Relaxed structures: P4/mmm NbIr(101) on Pm-3m PaIr3(111)

2 cells of NbIr(101) on 1 of PaIr3(111), with [11-1] along [10-1]; the film is strained by +3.4% and +0.4% in the plane and −1.8% along its normal. The learned potential PET-MAD placed the film on the substrate, for up to three pairs of terminations. DFT then relaxed up to 6 Å on each side of the interface, with the rest of the substrate held and the rest of the film rigid, and the same atoms of each slab alone.

The interface (27 Ir, 12 Nb and 5 Pa atoms), relaxed in r2SCAN+rVV10:
44
Lattice="5.7266 0 0 -2.8633 4.9594 0 0 0 38.4" pbc="T T F"
Ir 1.441 0.835 7.723
Ir 4.285 0.821 7.724
Pa -0.006 3.294 7.653
Ir 2.856 3.295 7.729
Pa 2.861 4.954 9.954
Ir -1.419 2.486 10.059
Ir 1.417 2.484 10.062
Ir -0.001 4.945 10.061
Ir 0 1.653 12.38
Pa 2.863 1.653 12.38
Ir -1.432 4.133 12.38
Ir 1.432 4.133 12.38
Ir 1.432 0.835 14.702
Ir 4.304 0.821 14.719
Pa -0.003 3.308 14.728
Ir 2.856 3.302 14.702
Pa -2.82 4.934 17.036
Ir 2.901 0.039 17.095
Ir 1.504 2.438 17.072
Ir 4.28 2.427 17.095
Nb 0.062 3.27 19.201
Ir 1.394 0.853 19.397
Ir 2.822 3.326 19.397
Nb 4.216 0.872 19.52
Ir -0.142 1.749 21.63
Nb -1.567 4.212 21.643
Ir 1.278 4.208 21.63
Nb 2.693 1.752 21.665
Ir 2.647 0.126 23.905
Nb 5.509 0.124 23.905
Nb 1.214 2.603 23.905
Ir 4.078 2.605 23.905
Ir 1.128 1.002 26.158
Nb 3.99 1.001 26.158
Nb -0.304 3.48 26.158
Ir 2.559 3.482 26.158
Nb 2.436 1.897 28.386
Nb -1.859 4.376 28.386
Ir -0.378 1.874 28.501
Ir 1.054 4.354 28.501
Ir 1.519 0.763 30.603
Ir 2.951 3.242 30.603
Nb 4.402 0.776 30.706
Nb 0.107 3.256 30.706

The slab of Pm-3m PaIr3(111) alone (15 Ir and 5 Pa atoms), relaxed in r2SCAN+rVV10:
20
Lattice="5.7266 0 0 -2.8633 4.9594 0 0 0 23.04" pbc="T T F"
Pa -0.006 3.294 6.79
Ir 1.441 0.835 6.86
Ir 4.285 0.821 6.861
Ir 2.856 3.295 6.866
Pa 2.861 4.954 9.092
Ir -1.419 2.486 9.197
Ir 1.417 2.484 9.199
Ir -0.001 4.945 9.198
Ir 0 1.653 11.518
Pa 2.863 1.653 11.518
Ir -1.432 4.133 11.518
Ir 1.432 4.133 11.518
Ir 1.422 0.821 13.832
Ir 4.307 0.819 13.837
Ir 2.863 3.317 13.832
Pa 0.002 3.304 13.866
Ir -1.394 2.489 16.09
Ir 1.42 2.486 16.094
Ir 0.01 4.921 16.09
Pa -2.855 4.953 16.278

The strained slab of P4/mmm NbIr(101) alone (12 Ir and 12 Nb atoms), relaxed in r2SCAN+rVV10:
24
Lattice="5.7266 0 0 -2.8633 4.9594 0 0 0 25.6" pbc="T T F"
Nb 5.037 0.4 7.115
Nb 0.741 2.881 7.115
Ir 2.216 0.372 7.261
Ir 3.646 2.851 7.261
Ir -0.228 1.785 9.337
Ir 1.204 4.265 9.337
Nb 2.663 1.769 9.455
Nb -1.632 4.25 9.455
Ir 2.566 0.172 11.671
Nb 5.429 0.17 11.671
Nb 1.134 2.65 11.671
Ir 3.998 2.652 11.671
Ir 1.047 1.049 13.924
Nb 3.91 1.047 13.924
Nb -0.385 3.527 13.924
Ir 2.479 3.529 13.924
Nb 2.356 1.943 16.151
Nb -1.939 4.423 16.151
Ir -0.458 1.921 16.267
Ir 0.974 4.401 16.267
Ir 1.439 0.809 18.369
Ir 2.87 3.289 18.369
Nb 4.322 0.823 18.471
Nb 0.027 3.302 18.471
